Relaxed structures from a DFT study of the Ti adatom on Si-terminated C54 TiSi2(111)

They can include metastable forms and reference structures, such as a clean host or a free molecule. Learned potentials proposed many of the starting structures, and made any amorphous part.

A slab (Si60Ti31), relaxed in r2SCAN with the first 36 atoms held:
91
Lattice="7.1574 9.4709 0 -7.1147 9.4709 0 0 0 24" pbc="T T F"
Ti -1.157 2.704 6.5
Ti -4.715 7.44 6.5
Ti 0.043 7.44 6.5
Ti 4.8 7.44 6.5
Ti -3.515 12.175 6.5
Ti 1.243 12.175 6.5
Si 0.065 4.914 6.825
Si -3.492 9.65 6.825
Si 1.265 9.65 6.825
Si 6.023 9.65 6.825
Si -2.292 14.385 6.825
Si 2.465 14.385 6.825
Si 1.244 2.096 7.755
Si -2.313 6.831 7.755
Si 2.444 6.831 7.755
Si -1.113 11.567 7.755
Si 3.644 11.567 7.755
Si 0.087 16.302 7.755
Si -2.38 4.328 8.034
Si 2.377 4.328 8.034
Si -5.937 9.064 8.034
Si -1.18 9.064 8.034
Si 3.577 9.064 8.034
Si 0.02 13.799 8.034
Si -0.001 6.245 8.963
Si -3.559 10.981 8.963
Si 1.199 10.981 8.963
Si 5.956 10.981 8.963
Si -2.359 15.716 8.963
Si 2.399 15.716 8.963
Ti 0.021 3.72 9.289
Ti -3.536 8.455 9.289
Ti 1.221 8.455 9.289
Ti 5.979 8.455 9.289
Ti -2.336 13.191 9.289
Ti 2.421 13.191 9.289
Ti -2.379 5.647 10.208
Ti 2.377 5.658 10.192
Ti -5.94 10.392 10.208
Ti -1.177 10.389 10.206
Ti 3.571 10.386 10.207
Ti 0.02 15.119 10.208
Si -1.143 7.837 10.469
Si 3.612 7.842 10.471
Si -4.7 12.589 10.459
Si 0.057 12.576 10.471
Si 4.809 12.574 10.47
Si 1.257 17.311 10.463
Si 0.038 5.058 11.501
Si -3.493 9.767 11.487
Si 1.24 9.799 11.503
Si 5.975 9.796 11.5
Si -2.308 14.524 11.501
Si 2.444 14.527 11.506
Si -0.061 2.549 11.773
Si -3.58 7.269 11.775
Si 1.17 7.281 11.755
Si -2.393 12.011 11.779
Si 2.371 12.013 11.776
Si -1.178 16.742 11.764
Si -2.385 4.442 12.519
Si 2.37 4.475 12.521
Si -5.972 9.156 12.507
Si -1.209 9.174 12.491
Si 3.558 9.191 12.524
Si 0.018 13.911 12.525
Ti -4.779 11.411 12.975
Ti -1.189 6.679 13.148
Ti 3.582 6.674 13.179
Ti -0.012 11.397 13.176
Ti 4.792 11.402 13.175
Ti 1.22 16.149 13.174
Ti 0.036 3.881 13.938
Ti 1.206 8.633 13.898
Ti 5.951 8.632 13.911
Ti -3.548 8.655 13.908
Ti -2.369 13.36 13.928
Ti 2.407 13.377 13.917
Si -3.615 6.188 14.247
Si 1.135 6.172 14.211
Si 2.339 10.92 14.231
Si -1.209 15.636 14.224
Si -0.024 1.449 14.396
Si -2.488 10.949 14.427
Si -1.108 9.025 14.818
Si -2.302 4.289 14.865
Si 2.441 4.316 14.92
Si -5.87 8.982 14.894
Si 3.65 9.032 14.877
Si 0.076 13.733 14.876
Ti -4.76 11.31 15.508

A slab (Si60Ti31), relaxed in r2SCAN with the first 36 atoms held:
91
Lattice="7.1574 9.4709 0 -7.1147 9.4709 0 0 0 24" pbc="T T F"
Ti -1.157 2.704 6.5
Ti -4.715 7.44 6.5
Ti 0.043 7.44 6.5
Ti 4.8 7.44 6.5
Ti -3.515 12.175 6.5
Ti 1.243 12.175 6.5
Si 0.065 4.914 6.825
Si -3.492 9.65 6.825
Si 1.265 9.65 6.825
Si 6.023 9.65 6.825
Si -2.292 14.385 6.825
Si 2.465 14.385 6.825
Si 1.244 2.096 7.755
Si -2.313 6.831 7.755
Si 2.444 6.831 7.755
Si -1.113 11.567 7.755
Si 3.644 11.567 7.755
Si 0.087 16.302 7.755
Si -2.38 4.328 8.034
Si 2.377 4.328 8.034
Si -5.937 9.064 8.034
Si -1.18 9.064 8.034
Si 3.577 9.064 8.034
Si 0.02 13.799 8.034
Si -0.001 6.245 8.963
Si -3.559 10.981 8.963
Si 1.199 10.981 8.963
Si 5.956 10.981 8.963
Si -2.359 15.716 8.963
Si 2.399 15.716 8.963
Ti 0.021 3.72 9.289
Ti -3.536 8.455 9.289
Ti 1.221 8.455 9.289
Ti 5.979 8.455 9.289
Ti -2.336 13.191 9.289
Ti 2.421 13.191 9.289
Ti -2.374 5.646 10.222
Ti 2.379 5.64 10.194
Ti -5.929 10.383 10.203
Ti -1.179 10.377 10.223
Ti 3.574 10.391 10.206
Ti 0.025 15.12 10.204
Si 3.607 7.84 10.447
Si -1.146 7.848 10.53
Si -4.702 12.571 10.478
Si 0.064 12.572 10.481
Si 4.815 12.581 10.49
Si 1.261 17.308 10.481
Si 0.04 5.035 11.496
Si -3.517 9.794 11.501
Si 1.238 9.796 11.483
Si 6.005 9.788 11.484
Si -2.317 14.526 11.495
Si 2.453 14.524 11.518
Si 1.159 7.252 11.728
Si -1.209 16.754 11.743
Si -0.024 2.529 11.762
Si -3.583 7.284 11.792
Si -2.375 12.012 11.778
Si 2.369 12.008 11.798
Si 2.373 4.455 12.511
Si -5.955 9.2 12.51
Si 3.569 9.159 12.487
Si -0.002 13.929 12.509
Si -2.38 4.401 12.614
Si -1.173 9.195 12.633
Ti -1.17 6.676 13.146
Ti 3.561 6.673 13.14
Ti -4.755 11.422 13.137
Ti -0.005 11.427 13.145
Ti 4.758 11.352 13.131
Ti 1.163 16.161 13.089
Ti 1.271 8.602 13.82
Ti -0.006 3.877 13.906
Ti 5.947 8.623 13.896
Ti -2.354 13.375 13.908
Ti 2.455 13.359 13.929
Ti -3.571 8.654 13.952
Si -0.079 1.433 14.229
Si -1.211 15.639 14.212
Si -3.823 6.227 14.306
Si 1.12 6.172 14.251
Si -2.461 10.899 14.253
Si 2.253 10.914 14.324
Si 2.425 4.26 14.85
Si 3.651 9.055 14.837
Si 0.12 13.747 14.848
Si -5.912 8.992 14.861
Si -2.116 4.797 15.049
Ti -0.897 9.236 15.123
Si -2.2 7.178 15.654

A slab (Si60Ti31), relaxed in r2SCAN with the first 36 atoms held:
91
Lattice="7.1574 9.4709 0 -7.1147 9.4709 0 0 0 24" pbc="T T F"
Ti -1.157 2.704 6.5
Ti -4.715 7.44 6.5
Ti 0.043 7.44 6.5
Ti 4.8 7.44 6.5
Ti -3.515 12.175 6.5
Ti 1.243 12.175 6.5
Si 0.065 4.914 6.825
Si -3.492 9.65 6.825
Si 1.265 9.65 6.825
Si 6.023 9.65 6.825
Si -2.292 14.385 6.825
Si 2.465 14.385 6.825
Si 1.244 2.096 7.755
Si -2.313 6.831 7.755
Si 2.444 6.831 7.755
Si -1.113 11.567 7.755
Si 3.644 11.567 7.755
Si 0.087 16.302 7.755
Si -2.38 4.328 8.034
Si 2.377 4.328 8.034
Si -5.937 9.064 8.034
Si -1.18 9.064 8.034
Si 3.577 9.064 8.034
Si 0.02 13.799 8.034
Si -0.001 6.245 8.963
Si -3.559 10.981 8.963
Si 1.199 10.981 8.963
Si 5.956 10.981 8.963
Si -2.359 15.716 8.963
Si 2.399 15.716 8.963
Ti 0.021 3.72 9.289
Ti -3.536 8.455 9.289
Ti 1.221 8.455 9.289
Ti 5.979 8.455 9.289
Ti -2.336 13.191 9.289
Ti 2.421 13.191 9.289
Ti -2.384 5.641 10.207
Ti 2.376 5.652 10.2
Ti -5.932 10.395 10.209
Ti -1.17 10.378 10.202
Ti 3.571 10.39 10.21
Ti 0.03 15.124 10.192
Si -1.149 7.83 10.464
Si 3.616 7.838 10.473
Si -4.697 12.587 10.49
Si 0.054 12.586 10.484
Si 4.817 12.572 10.486
Si 1.256 17.317 10.471
Si -2.313 14.558 11.447
Si 0.029 5.052 11.509
Si -3.52 9.776 11.498
Si 1.247 9.786 11.506
Si 5.996 9.797 11.498
Si 2.438 14.531 11.511
Si -2.39 11.97 11.743
Si -1.167 16.758 11.743
Si -0.021 2.545 11.779
Si -3.571 7.27 11.772
Si 1.168 7.27 11.759
Si 2.355 12.017 11.785
Si -2.394 4.452 12.532
Si -5.94 9.187 12.521
Si -1.182 9.15 12.48
Si 3.566 9.187 12.522
Si 2.35 4.46 12.57
Si -0.003 13.935 12.597
Ti 3.583 6.682 13.142
Ti -4.733 11.398 13.135
Ti 1.215 16.16 13.145
Ti -1.179 6.673 13.178
Ti -0.021 11.388 13.171
Ti 4.769 11.407 13.167
Ti -2.371 13.399 13.745
Ti 0.024 3.883 13.942
Ti -3.542 8.647 13.919
Ti 1.227 8.611 13.901
Ti 5.966 8.602 13.905
Ti 2.363 13.37 13.938
Si -0.047 1.418 14.226
Si 1.196 6.136 14.223
Si -3.61 6.17 14.22
Si 2.325 10.903 14.24
Si -1.19 15.588 14.217
Si -2.535 10.975 14.601
Si -1.087 9.097 14.809
Si -2.318 4.261 14.879
Si -5.867 8.992 14.869
Si 3.657 9.011 14.866
Si 2.494 4.195 14.964
Si 0.025 13.551 15.023
Ti -2.229 12.96 16.116

A slab (Si60Ti31), relaxed in r2SCAN with the first 36 atoms held:
91
Lattice="7.1574 9.4709 0 -7.1147 9.4709 0 0 0 24" pbc="T T F"
Ti -1.157 2.704 6.5
Ti -4.715 7.44 6.5
Ti 0.043 7.44 6.5
Ti 4.8 7.44 6.5
Ti -3.515 12.175 6.5
Ti 1.243 12.175 6.5
Si 0.065 4.914 6.825
Si -3.492 9.65 6.825
Si 1.265 9.65 6.825
Si 6.023 9.65 6.825
Si -2.292 14.385 6.825
Si 2.465 14.385 6.825
Si 1.244 2.096 7.755
Si -2.313 6.831 7.755
Si 2.444 6.831 7.755
Si -1.113 11.567 7.755
Si 3.644 11.567 7.755
Si 0.087 16.302 7.755
Si -2.38 4.328 8.034
Si 2.377 4.328 8.034
Si -5.937 9.064 8.034
Si -1.18 9.064 8.034
Si 3.577 9.064 8.034
Si 0.02 13.799 8.034
Si -0.001 6.245 8.963
Si -3.559 10.981 8.963
Si 1.199 10.981 8.963
Si 5.956 10.981 8.963
Si -2.359 15.716 8.963
Si 2.399 15.716 8.963
Ti 0.021 3.72 9.289
Ti -3.536 8.455 9.289
Ti 1.221 8.455 9.289
Ti 5.979 8.455 9.289
Ti -2.336 13.191 9.289
Ti 2.421 13.191 9.289
Ti -2.38 5.648 10.208
Ti 2.378 5.647 10.208
Ti -5.944 10.386 10.207
Ti -1.183 10.392 10.208
Ti 3.58 10.389 10.206
Ti 0.02 15.129 10.192
Si -1.143 7.84 10.463
Si 3.614 7.837 10.469
Si -4.706 12.574 10.47
Si 0.057 12.589 10.459
Si 4.815 12.576 10.471
Si 1.255 17.313 10.471
Si 0.043 5.056 11.506
Si -3.539 9.796 11.5
Si 1.264 9.768 11.487
Si 5.998 9.799 11.503
Si -2.32 14.529 11.501
Si 2.449 14.524 11.502
Si -0.029 2.543 11.775
Si -3.579 7.272 11.764
Si 1.177 7.269 11.774
Si -2.419 12.02 11.773
Si 2.364 12.011 11.779
Si -1.188 16.752 11.755
Si -2.382 4.441 12.524
Si 2.371 4.443 12.519
Si -5.958 9.191 12.524
Si -1.215 9.156 12.507
Si 3.548 9.174 12.491
Si 0.012 13.946 12.521
Ti -0.022 11.412 12.974
Ti 3.567 6.679 13.148
Ti -1.181 6.678 13.173
Ti -4.724 11.402 13.175
Ti 4.745 11.397 13.175
Ti 1.224 16.145 13.178
Ti 0.006 3.906 13.917
Ti -3.565 8.632 13.91
Ti 5.962 8.634 13.898
Ti 1.209 8.655 13.908
Ti -2.322 13.352 13.938
Ti 2.387 13.36 13.927
Si -0.061 1.449 14.231
Si -3.611 6.165 14.226
Si 1.141 6.189 14.247
Si -1.223 15.644 14.211
Si -2.383 10.921 14.395
Si 2.267 10.95 14.428
Si 3.648 9.027 14.818
Si -2.325 4.262 14.875
Si 2.454 4.29 14.865
Si -5.866 9.031 14.876
Si -1.113 8.982 14.894
Si 0.084 13.789 14.919
Ti -0.005 11.312 15.507

A slab (Si60Ti31), relaxed in r2SCAN with the first 36 atoms held:
91
Lattice="7.1574 9.4709 0 -7.1147 9.4709 0 0 0 24" pbc="T T F"
Ti -1.157 2.704 6.5
Ti -4.715 7.44 6.5
Ti 0.043 7.44 6.5
Ti 4.8 7.44 6.5
Ti -3.515 12.175 6.5
Ti 1.243 12.175 6.5
Si 0.065 4.914 6.825
Si -3.492 9.65 6.825
Si 1.265 9.65 6.825
Si 6.023 9.65 6.825
Si -2.292 14.385 6.825
Si 2.465 14.385 6.825
Si 1.244 2.096 7.755
Si -2.313 6.831 7.755
Si 2.444 6.831 7.755
Si -1.113 11.567 7.755
Si 3.644 11.567 7.755
Si 0.087 16.302 7.755
Si -2.38 4.328 8.034
Si 2.377 4.328 8.034
Si -5.937 9.064 8.034
Si -1.18 9.064 8.034
Si 3.577 9.064 8.034
Si 0.02 13.799 8.034
Si -0.001 6.245 8.963
Si -3.559 10.981 8.963
Si 1.199 10.981 8.963
Si 5.956 10.981 8.963
Si -2.359 15.716 8.963
Si 2.399 15.716 8.963
Ti 0.021 3.72 9.289
Ti -3.536 8.455 9.289
Ti 1.221 8.455 9.289
Ti 5.979 8.455 9.289
Ti -2.336 13.191 9.289
Ti 2.421 13.191 9.289
Ti -2.38 5.648 10.208
Ti 2.378 5.647 10.208
Ti -5.944 10.386 10.207
Ti -1.183 10.392 10.208
Ti 3.58 10.389 10.206
Ti 0.02 15.13 10.192
Si -1.143 7.84 10.463
Si 3.614 7.837 10.469
Si -4.706 12.574 10.47
Si 0.057 12.59 10.459
Si 4.815 12.576 10.471
Si 1.255 17.313 10.472
Si 0.044 5.056 11.506
Si -3.539 9.796 11.5
Si 1.264 9.767 11.487
Si 5.998 9.799 11.503
Si -2.32 14.529 11.501
Si 2.449 14.524 11.501
Si -0.029 2.543 11.775
Si -3.579 7.272 11.764
Si 1.177 7.269 11.775
Si -2.42 12.02 11.772
Si 2.364 12.011 11.779
Si -1.188 16.753 11.755
Si -2.382 4.441 12.524
Si 2.372 4.443 12.519
Si -5.958 9.191 12.524
Si -1.216 9.157 12.507
Si 3.548 9.174 12.491
Si 0.011 13.947 12.52
Ti -0.023 11.412 12.974
Ti 3.567 6.679 13.147
Ti -1.181 6.678 13.173
Ti -4.723 11.402 13.174
Ti 4.745 11.398 13.176
Ti 1.224 16.145 13.178
Ti 0.006 3.907 13.917
Ti -3.565 8.632 13.911
Ti 5.963 8.634 13.898
Ti 1.209 8.655 13.908
Ti -2.322 13.352 13.938
Ti 2.388 13.36 13.927
Si -0.061 1.449 14.231
Si -3.61 6.166 14.225
Si 1.141 6.189 14.247
Si -1.223 15.644 14.212
Si -2.382 10.921 14.394
Si 2.267 10.95 14.426
Si 3.649 9.027 14.818
Si -2.324 4.263 14.876
Si 2.454 4.29 14.865
Si -5.866 9.031 14.877
Si -1.113 8.982 14.895
Si 0.084 13.788 14.918
Ti -0.005 11.311 15.507

A slab (Si60Ti31), relaxed in r2SCAN with the first 36 atoms held:
91
Lattice="7.1574 9.4709 0 -7.1147 9.4709 0 0 0 24" pbc="T T F"
Ti -1.157 2.704 6.5
Ti -4.715 7.44 6.5
Ti 0.043 7.44 6.5
Ti 4.8 7.44 6.5
Ti -3.515 12.175 6.5
Ti 1.243 12.175 6.5
Si 0.065 4.914 6.825
Si -3.492 9.65 6.825
Si 1.265 9.65 6.825
Si 6.023 9.65 6.825
Si -2.292 14.385 6.825
Si 2.465 14.385 6.825
Si 1.244 2.096 7.755
Si -2.313 6.831 7.755
Si 2.444 6.831 7.755
Si -1.113 11.567 7.755
Si 3.644 11.567 7.755
Si 0.087 16.302 7.755
Si -2.38 4.328 8.034
Si 2.377 4.328 8.034
Si -5.937 9.064 8.034
Si -1.18 9.064 8.034
Si 3.577 9.064 8.034
Si 0.02 13.799 8.034
Si -0.001 6.245 8.963
Si -3.559 10.981 8.963
Si 1.199 10.981 8.963
Si 5.956 10.981 8.963
Si -2.359 15.716 8.963
Si 2.399 15.716 8.963
Ti 0.021 3.72 9.289
Ti -3.536 8.455 9.289
Ti 1.221 8.455 9.289
Ti 5.979 8.455 9.289
Ti -2.336 13.191 9.289
Ti 2.421 13.191 9.289
Ti -2.367 5.645 10.214
Ti 2.381 5.651 10.208
Ti -5.938 10.387 10.185
Ti -1.167 10.376 10.221
Ti 3.572 10.378 10.206
Ti 0.029 15.132 10.208
Si 3.62 7.838 10.48
Si -5.896 7.861 10.513
Si -1.147 7.854 10.542
Si -4.694 12.566 10.472
Si 0.06 12.578 10.474
Si 4.809 12.562 10.451
Si -3.504 9.828 11.441
Si 0.051 5.027 11.492
Si 1.23 9.789 11.506
Si 5.979 9.794 11.494
Si -2.311 14.533 11.502
Si 2.456 14.513 11.5
Si -3.613 7.272 11.726
Si -0.013 2.519 11.757
Si 1.16 7.258 11.785
Si -2.346 12.01 11.776
Si 2.387 12.005 11.79
Si -1.174 16.76 11.767
Si -2.37 4.367 12.485
Si 2.38 4.448 12.502
Si 3.551 9.187 12.521
Si 0.024 13.927 12.511
Si -5.97 9.224 12.613
Si -1.205 9.172 12.721
Ti -1.213 6.608 13.106
Ti -4.709 11.441 13.105
Ti 0.029 11.433 13.145
Ti 1.24 16.132 13.129
Ti 3.558 6.673 13.175
Ti 4.796 11.382 13.194
Ti -3.661 8.744 13.778
Ti 0.042 3.848 13.897
Ti 5.961 8.617 13.941
Ti 1.194 8.656 13.889
Ti -2.345 13.342 13.915
Ti 2.449 13.426 13.923
Si 0.083 1.347 14.248
Si -1.203 15.622 14.194
Si 1.037 6.221 14.321
Si -2.345 10.838 14.34
Si 2.321 10.942 14.259
Si -3.618 6.326 14.548
Si -2.245 4.419 14.821
Si 2.452 4.362 14.843
Si 3.627 9.033 14.87
Si 0.113 13.747 14.858
Si -5.944 8.745 15.067
Ti -1.59 8.548 15.232
Si -3.972 8.064 16.246

A slab (Si60Ti31), relaxed in r2SCAN with the first 36 atoms held:
91
Lattice="7.1574 9.4709 0 -7.1147 9.4709 0 0 0 24" pbc="T T F"
Ti -1.157 2.704 6.5
Ti -4.715 7.44 6.5
Ti 0.043 7.44 6.5
Ti 4.8 7.44 6.5
Ti -3.515 12.175 6.5
Ti 1.243 12.175 6.5
Si 0.065 4.914 6.825
Si -3.492 9.65 6.825
Si 1.265 9.65 6.825
Si 6.023 9.65 6.825
Si -2.292 14.385 6.825
Si 2.465 14.385 6.825
Si 1.244 2.096 7.755
Si -2.313 6.831 7.755
Si 2.444 6.831 7.755
Si -1.113 11.567 7.755
Si 3.644 11.567 7.755
Si 0.087 16.302 7.755
Si -2.38 4.328 8.034
Si 2.377 4.328 8.034
Si -5.937 9.064 8.034
Si -1.18 9.064 8.034
Si 3.577 9.064 8.034
Si 0.02 13.799 8.034
Si -0.001 6.245 8.963
Si -3.559 10.981 8.963
Si 1.199 10.981 8.963
Si 5.956 10.981 8.963
Si -2.359 15.716 8.963
Si 2.399 15.716 8.963
Ti 0.021 3.72 9.289
Ti -3.536 8.455 9.289
Ti 1.221 8.455 9.289
Ti 5.979 8.455 9.289
Ti -2.336 13.191 9.289
Ti 2.421 13.191 9.289
Ti 2.389 5.646 10.212
Ti -2.366 5.652 10.197
Ti -5.939 10.38 10.209
Ti -1.176 10.386 10.213
Ti 3.58 10.388 10.206
Ti 0.024 15.123 10.207
Si 3.614 7.842 10.465
Si -1.137 7.865 10.524
Si -4.703 12.561 10.466
Si 0.057 12.577 10.48
Si 4.815 12.581 10.499
Si 1.26 17.312 10.48
Si 0.062 5.017 11.486
Si -3.504 9.791 11.486
Si 1.22 9.794 11.488
Si 5.997 9.78 11.498
Si -2.321 14.515 11.513
Si 2.44 14.527 11.502
Si -3.594 7.283 11.735
Si -0.023 2.529 11.781
Si 1.165 7.264 11.765
Si -2.37 11.993 11.785
Si 2.366 12.022 11.753
Si -1.193 16.739 11.769
Si 2.372 4.403 12.487
Si -5.965 9.188 12.537
Si 3.542 9.169 12.511
Si 0.008 13.942 12.529
Si -2.416 4.452 12.575
Si -1.198 9.197 12.707
Ti -1.174 6.654 12.958
Ti 0.02 11.443 13.129
Ti 4.772 11.397 13.142
Ti 3.542 6.658 13.178
Ti -4.711 11.39 13.165
Ti 1.235 16.143 13.186
Ti -0.012 3.914 13.942
Ti -3.643 8.633 13.878
Ti 5.949 8.615 13.909
Ti 1.215 8.664 13.874
Ti -2.348 13.292 13.93
Ti 2.412 13.38 13.922
Si -0.06 1.427 14.222
Si 2.319 10.911 14.191
Si -1.223 15.607 14.212
Si -3.386 6.165 14.27
Si -2.286 10.708 14.388
Si 0.936 6.308 14.518
Si 2.438 4.383 14.805
Si -5.917 8.995 14.901
Si 3.643 9.021 14.862
Si 0.101 13.728 14.883
Si -2.423 3.873 14.96
Ti -1.272 8.257 15.132
Si -1.142 5.769 15.585

A slab (Si60Ti31), relaxed in r2SCAN with the first 36 atoms held:
91
Lattice="7.1574 9.4709 0 -7.1147 9.4709 0 0 0 24" pbc="T T F"
Ti -1.157 2.704 6.5
Ti -4.715 7.44 6.5
Ti 0.043 7.44 6.5
Ti 4.8 7.44 6.5
Ti -3.515 12.175 6.5
Ti 1.243 12.175 6.5
Si 0.065 4.914 6.825
Si -3.492 9.65 6.825
Si 1.265 9.65 6.825
Si 6.023 9.65 6.825
Si -2.292 14.385 6.825
Si 2.465 14.385 6.825
Si 1.244 2.096 7.755
Si -2.313 6.831 7.755
Si 2.444 6.831 7.755
Si -1.113 11.567 7.755
Si 3.644 11.567 7.755
Si 0.087 16.302 7.755
Si -2.38 4.328 8.034
Si 2.377 4.328 8.034
Si -5.937 9.064 8.034
Si -1.18 9.064 8.034
Si 3.577 9.064 8.034
Si 0.02 13.799 8.034
Si -0.001 6.245 8.963
Si -3.559 10.981 8.963
Si 1.199 10.981 8.963
Si 5.956 10.981 8.963
Si -2.359 15.716 8.963
Si 2.399 15.716 8.963
Ti 0.021 3.72 9.289
Ti -3.536 8.455 9.289
Ti 1.221 8.455 9.289
Ti 5.979 8.455 9.289
Ti -2.336 13.191 9.289
Ti 2.421 13.191 9.289
Ti -2.356 5.637 10.231
Ti 2.388 5.644 10.204
Ti -5.947 10.385 10.202
Ti -1.178 10.383 10.217
Ti 3.569 10.389 10.214
Ti 0.043 15.119 10.202
Si 3.614 7.84 10.447
Si -5.884 7.841 10.475
Si -4.716 12.565 10.456
Si 0.057 12.572 10.478
Si -2.342 3.117 10.567
Si -1.155 7.865 10.565
Si -3.513 9.797 11.449
Si 0.062 5.022 11.511
Si 1.216 9.81 11.511
Si 5.977 9.785 11.473
Si -2.279 14.512 11.482
Si 2.47 14.508 11.513
Si -3.58 7.263 11.744
Si 1.169 7.296 11.722
Si -1.173 16.745 11.736
Si -0.04 2.527 11.779
Si -2.373 11.998 11.767
Si 2.374 12.02 11.788
Si 2.492 4.395 12.491
Si 3.545 9.148 12.491
Si -6.022 9.183 12.515
Si 0.028 13.934 12.521
Si -2.369 4.444 12.827
Si -1.224 9.215 12.792
Ti -1.097 6.688 13.07
Ti 3.624 6.651 13.112
Ti 4.74 11.344 13.095
Ti -4.753 11.392 13.1
Ti 0.004 11.448 13.145
Ti 1.234 16.137 13.146
Ti -3.757 8.703 13.79
Ti 1.175 8.573 13.94
Ti 5.929 8.597 13.889
Ti -2.318 13.306 13.908
Ti 2.444 13.409 13.942
Ti -0.006 3.861 13.969
Si 1.299 6.047 14.065
Si -0.13 1.412 14.232
Si 2.31 10.914 14.229
Si -1.184 15.596 14.207
Si -2.397 10.771 14.359
Si -3.495 6.309 14.454
Si 2.455 4.072 14.843
Si 3.624 9.025 14.834
Si -5.978 8.979 14.89
Si 0.131 13.716 14.872
Ti -1.829 8.304 15.282
Si -1.521 5.42 15.38
Si 0.162 7.097 15.796

A slab (Si60Ti31), relaxed in r2SCAN with the first 36 atoms held:
91
Lattice="7.1574 9.4709 0 -7.1147 9.4709 0 0 0 24" pbc="T T F"
Ti -1.157 2.704 6.5
Ti -4.715 7.44 6.5
Ti 0.043 7.44 6.5
Ti 4.8 7.44 6.5
Ti -3.515 12.175 6.5
Ti 1.243 12.175 6.5
Si 0.065 4.914 6.825
Si -3.492 9.65 6.825
Si 1.265 9.65 6.825
Si 6.023 9.65 6.825
Si -2.292 14.385 6.825
Si 2.465 14.385 6.825
Si 1.244 2.096 7.755
Si -2.313 6.831 7.755
Si 2.444 6.831 7.755
Si -1.113 11.567 7.755
Si 3.644 11.567 7.755
Si 0.087 16.302 7.755
Si -2.38 4.328 8.034
Si 2.377 4.328 8.034
Si -5.937 9.064 8.034
Si -1.18 9.064 8.034
Si 3.577 9.064 8.034
Si 0.02 13.799 8.034
Si -0.001 6.245 8.963
Si -3.559 10.981 8.963
Si 1.199 10.981 8.963
Si 5.956 10.981 8.963
Si -2.359 15.716 8.963
Si 2.399 15.716 8.963
Ti 0.021 3.72 9.289
Ti -3.536 8.455 9.289
Ti 1.221 8.455 9.289
Ti 5.979 8.455 9.289
Ti -2.336 13.191 9.289
Ti 2.421 13.191 9.289
Ti -2.381 5.652 10.2
Ti 2.387 5.653 10.192
Ti -5.927 10.378 10.202
Ti -1.186 10.39 10.209
Ti 3.582 10.395 10.209
Ti 0.016 15.112 10.207
Si -2.34 3.116 10.49
Si -1.141 7.838 10.473
Si 3.613 7.846 10.471
Si -4.703 12.586 10.484
Si 0.059 12.572 10.486
Si 1.25 17.301 10.464
Si 0.045 5.087 11.447
Si -3.511 9.786 11.506
Si 1.239 9.797 11.498
Si 5.995 9.776 11.498
Si -2.319 14.531 11.511
Si 2.429 14.523 11.509
Si -0.033 2.499 11.743
Si 1.19 7.287 11.744
Si -3.589 7.27 11.758
Si -2.403 12.017 11.785
Si 2.379 12.015 11.779
Si -1.171 16.741 11.772
Si -5.939 9.15 12.48
Si -1.192 9.187 12.522
Si 3.575 9.187 12.521
Si 0.006 13.924 12.532
Si -2.407 4.46 12.57
Si 2.354 4.464 12.597
Ti -1.174 6.683 13.142
Ti 3.572 6.689 13.145
Ti 4.782 11.398 13.135
Ti -4.778 11.388 13.171
Ti 0.012 11.407 13.167
Ti 1.221 16.144 13.178
Ti -0.013 3.928 13.745
Ti -3.531 8.612 13.901
Ti 1.208 8.603 13.905
Ti 5.973 8.647 13.919
Ti -2.394 13.37 13.937
Ti 2.425 13.354 13.942
Si -3.561 6.136 14.223
Si 1.166 6.118 14.216
Si -2.432 10.903 14.24
Si 2.354 10.889 14.226
Si -1.21 15.641 14.22
Si -0.178 1.504 14.601
Si -5.845 9.096 14.81
Si -1.101 9.011 14.866
Si 3.647 8.992 14.87
Si 0.082 13.732 14.879
Si 2.382 4.082 15.023
Si -2.263 4.194 14.964
Ti 0.129 3.488 16.116
